Relaxed structures from a DFT study of CH3NHCCH2 adsorbed on Ni(111)

They can include metastable forms and reference structures, such as a clean host or a free molecule. Learned potentials proposed many of the starting structures, and made any amorphous part.

A slab (C3H6NNi64, net moment 39.1 μB), relaxed in rev-vdW-DF2 with the first 32 atoms held:
74
Lattice="9.8909 0 0 -4.9455 8.5658 0 0 0 25" pbc="T T F"
Ni 0 0 6
Ni 2.473 0 6
Ni 4.946 0 6
Ni 7.418 0 6
Ni -1.236 2.141 6
Ni 1.236 2.141 6
Ni 3.709 2.141 6
Ni 6.182 2.141 6
Ni -2.473 4.283 6
Ni 0 4.283 6
Ni 2.473 4.283 6
Ni 4.946 4.283 6
Ni -3.709 6.424 6
Ni -1.236 6.424 6
Ni 1.236 6.424 6
Ni 3.709 6.424 6
Ni 0 1.428 8.019
Ni 2.473 1.428 8.019
Ni 4.946 1.428 8.019
Ni 7.418 1.428 8.019
Ni -1.236 3.569 8.019
Ni 1.236 3.569 8.019
Ni 3.709 3.569 8.019
Ni 6.182 3.569 8.019
Ni -2.473 5.71 8.019
Ni 0 5.71 8.019
Ni 2.473 5.71 8.019
Ni 4.946 5.71 8.019
Ni -3.709 7.852 8.019
Ni -1.236 7.852 8.019
Ni 1.236 7.852 8.019
Ni 3.709 7.852 8.019
Ni 1.24 0.706 10.024
Ni 3.712 0.706 10.025
Ni 6.183 0.709 10.02
Ni 8.66 0.707 10.027
Ni 0.009 2.855 10.023
Ni 2.476 2.87 10.046
Ni 4.946 2.852 10.02
Ni 7.424 2.853 10.029
Ni -1.229 4.998 10.023
Ni 3.709 4.998 10.046
Ni 6.188 4.998 10.02
Ni -2.469 7.134 10.031
Ni 0.02 7.123 10.05
Ni 2.48 7.125 10.045
Ni 1.25 5.005 10.065
Ni 4.937 7.124 10.052
Ni 0.013 0.001 12.029
Ni 4.93 0.009 12.019
Ni 7.428 0.045 11.994
Ni -1.231 2.142 12.027
Ni 1.231 2.119 12.015
Ni 3.724 2.12 12.014
Ni 6.187 2.145 12.022
Ni -2.468 4.28 12.029
Ni -0.033 4.265 12.005
Ni 4.99 4.263 11.993
Ni -3.698 6.42 12.034
Ni -1.242 6.42 12.027
Ni -2.472 8.562 12.03
Ni 2.469 4.223 12.109
Ni 3.748 6.438 12.137
Ni 1.211 6.454 12.154
C 2.628 6.044 13.613
N 2.641 4.673 14.055
C 1.652 6.942 14.103
H 1.902 8.011 14.15
H 3.6 4.378 14.264
H 0.662 4.335 14.706
H 0.905 6.636 14.845
C 1.689 4.186 15.068
H 1.856 3.109 15.199
H 1.827 4.71 16.028

A slab (C3H6NNi64, net moment 39 μB), relaxed in rev-vdW-DF2 with the first 32 atoms held:
74
Lattice="9.8909 0 0 -4.9455 8.5658 0 0 0 25" pbc="T T F"
Ni 0 0 6
Ni 2.473 0 6
Ni 4.946 0 6
Ni 7.418 0 6
Ni -1.236 2.141 6
Ni 1.236 2.141 6
Ni 3.709 2.141 6
Ni 6.182 2.141 6
Ni -2.473 4.283 6
Ni 0 4.283 6
Ni 2.473 4.283 6
Ni 4.946 4.283 6
Ni -3.709 6.424 6
Ni -1.236 6.424 6
Ni 1.236 6.424 6
Ni 3.709 6.424 6
Ni 0 1.428 8.019
Ni 2.473 1.428 8.019
Ni 4.946 1.428 8.019
Ni 7.418 1.428 8.019
Ni -1.236 3.569 8.019
Ni 1.236 3.569 8.019
Ni 3.709 3.569 8.019
Ni 6.182 3.569 8.019
Ni -2.473 5.71 8.019
Ni 0 5.71 8.019
Ni 2.473 5.71 8.019
Ni 4.946 5.71 8.019
Ni -3.709 7.852 8.019
Ni -1.236 7.852 8.019
Ni 1.236 7.852 8.019
Ni 3.709 7.852 8.019
Ni 1.243 0.708 10.024
Ni 3.713 0.708 10.026
Ni 6.185 0.706 10.023
Ni 8.656 0.709 10.018
Ni 0.006 2.853 10.028
Ni 2.483 2.855 10.023
Ni 4.949 2.871 10.046
Ni 7.419 2.853 10.02
Ni -1.231 4.998 10.022
Ni 1.245 4.999 10.023
Ni 6.18 4.998 10.049
Ni 0.003 7.134 10.031
Ni 2.492 7.123 10.05
Ni 4.953 7.126 10.046
Ni 3.723 5.005 10.063
Ni -2.482 7.125 10.053
Ni 0.013 0.049 11.99
Ni 2.485 0.003 12.028
Ni 7.402 0.013 12.018
Ni -1.229 2.146 12.018
Ni 1.244 2.144 12.027
Ni 3.704 2.122 12.02
Ni 6.196 2.118 12.009
Ni -2.429 4.267 11.996
Ni 0.008 4.281 12.027
Ni 2.441 4.266 12.004
Ni -1.227 6.422 12.032
Ni 1.228 6.421 12.027
Ni 0 8.562 12.03
Ni 4.952 4.219 12.115
Ni -3.676 6.439 12.146
Ni 3.682 6.46 12.151
C 5.061 6.067 13.599
N 4.999 4.683 14.036
C 4.1 6.96 14.121
H 4.315 8.033 14.177
H 7.061 4.459 14.425
H 4.097 4.477 14.488
C 6.101 4.231 14.913
H 3.362 6.611 14.859
H 6.02 3.146 15.057
H 6.057 4.755 15.883

A slab (C3H6NNi64, net moment 38.4 μB), relaxed in rev-vdW-DF2 with the first 32 atoms held:
74
Lattice="9.8909 0 0 -4.9455 8.5658 0 0 0 25" pbc="T T F"
Ni 0 0 6
Ni 2.473 0 6
Ni 4.946 0 6
Ni 7.418 0 6
Ni -1.236 2.141 6
Ni 1.236 2.141 6
Ni 3.709 2.141 6
Ni 6.182 2.141 6
Ni -2.473 4.283 6
Ni 0 4.283 6
Ni 2.473 4.283 6
Ni 4.946 4.283 6
Ni -3.709 6.424 6
Ni -1.236 6.424 6
Ni 1.236 6.424 6
Ni 3.709 6.424 6
Ni 0 1.428 8.019
Ni 2.473 1.428 8.019
Ni 4.946 1.428 8.019
Ni 7.418 1.428 8.019
Ni -1.236 3.569 8.019
Ni 1.236 3.569 8.019
Ni 3.709 3.569 8.019
Ni 6.182 3.569 8.019
Ni -2.473 5.71 8.019
Ni 0 5.71 8.019
Ni 2.473 5.71 8.019
Ni 4.946 5.71 8.019
Ni -3.709 7.852 8.019
Ni -1.236 7.852 8.019
Ni 1.236 7.852 8.019
Ni 3.709 7.852 8.019
Ni 1.242 0.714 10.025
Ni 3.715 0.71 10.024
Ni 6.183 0.706 10.037
Ni 8.658 0.709 10.032
Ni 4.97 2.843 10.047
Ni 7.416 2.845 10.036
Ni 0 2.853 10.03
Ni 2.484 2.852 10.027
Ni -1.23 4.995 10.032
Ni 1.241 5 10.027
Ni 3.714 4.992 10.029
Ni 6.188 4.991 10.027
Ni -2.466 7.133 10.028
Ni 0.004 7.148 10.049
Ni 4.95 7.134 10.03
Ni 2.478 7.151 10.05
Ni 1.242 2.141 12.028
Ni -1.202 2.158 12.019
Ni 3.691 2.155 12.008
Ni -2.471 4.281 12.023
Ni 0.008 4.281 12.031
Ni 2.478 4.281 12.028
Ni 4.952 4.291 12.021
Ni -3.702 6.414 12.032
Ni -1.239 6.407 12.034
Ni 1.237 6.403 12.023
Ni 3.724 6.41 12.029
Ni -4.917 8.556 12.022
Ni -2.49 8.554 12.016
Ni 6.198 2.124 12.119
Ni -0.049 8.539 12.115
Ni 2.516 8.554 12.076
C 5.303 0.95 13.665
C 6.744 1.075 13.779
H 7.273 0.068 13.866
H 3.462 1.348 14.404
H 7.2 1.755 14.511
N 4.459 1.372 14.628
H 5.262 3.101 15.554
C 4.865 2.106 15.818
H 5.637 1.547 16.366
H 3.991 2.234 16.466

A slab (C3H6NNi64, net moment 39.1 μB), relaxed in rev-vdW-DF2 with the first 32 atoms held:
74
Lattice="9.8909 0 0 -4.9455 8.5658 0 0 0 25" pbc="T T F"
Ni 0 0 6
Ni 2.473 0 6
Ni 4.946 0 6
Ni 7.418 0 6
Ni -1.236 2.141 6
Ni 1.236 2.141 6
Ni 3.709 2.141 6
Ni 6.182 2.141 6
Ni -2.473 4.283 6
Ni 0 4.283 6
Ni 2.473 4.283 6
Ni 4.946 4.283 6
Ni -3.709 6.424 6
Ni -1.236 6.424 6
Ni 1.236 6.424 6
Ni 3.709 6.424 6
Ni 0 1.428 8.019
Ni 2.473 1.428 8.019
Ni 4.946 1.428 8.019
Ni 7.418 1.428 8.019
Ni -1.236 3.569 8.019
Ni 1.236 3.569 8.019
Ni 3.709 3.569 8.019
Ni 6.182 3.569 8.019
Ni -2.473 5.71 8.019
Ni 0 5.71 8.019
Ni 2.473 5.71 8.019
Ni 4.946 5.71 8.019
Ni -3.709 7.852 8.019
Ni -1.236 7.852 8.019
Ni 1.236 7.852 8.019
Ni 3.709 7.852 8.019
Ni 1.246 0.712 10.028
Ni 3.716 0.714 10.019
Ni 6.186 0.711 10.027
Ni 8.662 0.71 10.027
Ni 0.009 2.854 10.031
Ni 2.48 2.865 10.038
Ni 4.953 2.863 10.032
Ni 7.426 2.853 10.028
Ni -1.23 4.992 10.033
Ni 1.256 4.984 10.043
Ni -2.469 7.131 10.02
Ni 0.007 7.132 10.015
Ni 2.489 7.129 10.039
Ni 4.942 7.126 10.047
Ni 3.717 4.993 10.06
Ni 6.172 4.982 10.056
Ni 0.019 0.018 12.019
Ni 7.42 0.015 12.015
Ni -1.223 2.14 12.031
Ni 1.24 2.132 12.03
Ni 3.714 2.092 11.988
Ni 6.208 2.126 12.02
Ni -2.447 4.278 12.032
Ni 0.006 4.279 12.034
Ni -3.665 6.435 12.005
Ni -1.228 6.424 12.028
Ni 1.207 6.432 11.991
Ni -2.462 8.557 12.024
Ni 0.009 8.553 12.022
Ni 2.454 4.267 12.139
Ni 4.989 4.256 12.149
Ni 3.726 6.476 12.111
C 3.585 4.629 13.616
H 4.325 2.663 14.133
C 4.564 3.734 14.102
N 3.572 6.001 14.058
H 2.613 6.295 14.27
H 5.551 6.339 14.708
H 5.311 4.037 14.845
C 4.525 6.485 15.073
H 4.357 7.561 15.207
H 4.389 5.958 16.031

A slab (C3H6NNi64, net moment 38 μB), relaxed in rev-vdW-DF2 with the first 32 atoms held:
74
Lattice="9.8909 0 0 -4.9455 8.5658 0 0 0 25" pbc="T T F"
Ni 0 0 6
Ni 2.473 0 6
Ni 4.946 0 6
Ni 7.418 0 6
Ni -1.236 2.141 6
Ni 1.236 2.141 6
Ni 3.709 2.141 6
Ni 6.182 2.141 6
Ni -2.473 4.283 6
Ni 0 4.283 6
Ni 2.473 4.283 6
Ni 4.946 4.283 6
Ni -3.709 6.424 6
Ni -1.236 6.424 6
Ni 1.236 6.424 6
Ni 3.709 6.424 6
Ni 0 1.428 8.019
Ni 2.473 1.428 8.019
Ni 4.946 1.428 8.019
Ni 7.418 1.428 8.019
Ni -1.236 3.569 8.019
Ni 1.236 3.569 8.019
Ni 3.709 3.569 8.019
Ni 6.182 3.569 8.019
Ni -2.473 5.71 8.019
Ni 0 5.71 8.019
Ni 2.473 5.71 8.019
Ni 4.946 5.71 8.019
Ni -3.709 7.852 8.019
Ni -1.236 7.852 8.019
Ni 1.236 7.852 8.019
Ni 3.709 7.852 8.019
Ni 1.246 0.714 10.016
Ni 3.721 0.71 10.028
Ni 8.651 0.705 10.03
Ni 7.422 2.849 10.032
Ni 0.006 2.85 10.031
Ni 2.48 2.859 10.029
Ni 4.952 2.853 10.036
Ni -1.231 4.994 10.029
Ni 1.242 5 10.035
Ni 3.711 5.01 10.048
Ni 6.184 4.994 10.031
Ni -2.469 7.138 10.03
Ni 0.01 7.132 10.035
Ni 2.474 7.134 10.041
Ni 4.94 7.131 10.03
Ni 6.2 0.7 10.052
Ni 0.045 0.021 11.977
Ni 2.479 0.001 12.028
Ni 4.935 0.005 12.015
Ni -1.234 2.136 12.028
Ni 1.245 2.139 12.029
Ni 3.717 2.14 12.032
Ni 6.19 2.135 12.034
Ni -0.008 4.264 12.024
Ni 2.476 4.263 12.017
Ni 4.948 4.288 12.033
Ni 7.415 4.276 12.031
Ni -1.253 6.418 12.023
Ni 6.183 6.419 12.027
Ni 1.192 6.39 12.113
Ni 3.703 6.448 12.136
Ni 2.501 8.546 12.145
C 2.888 7.402 13.676
C 1.649 6.666 13.981
H 4.574 8.268 14.406
H 1.79 5.707 14.509
H 0.857 7.266 14.462
N 3.707 7.793 14.673
C 3.508 7.485 16.081
H 3.696 6.418 16.286
H 2.479 7.723 16.382
H 4.205 8.088 16.675
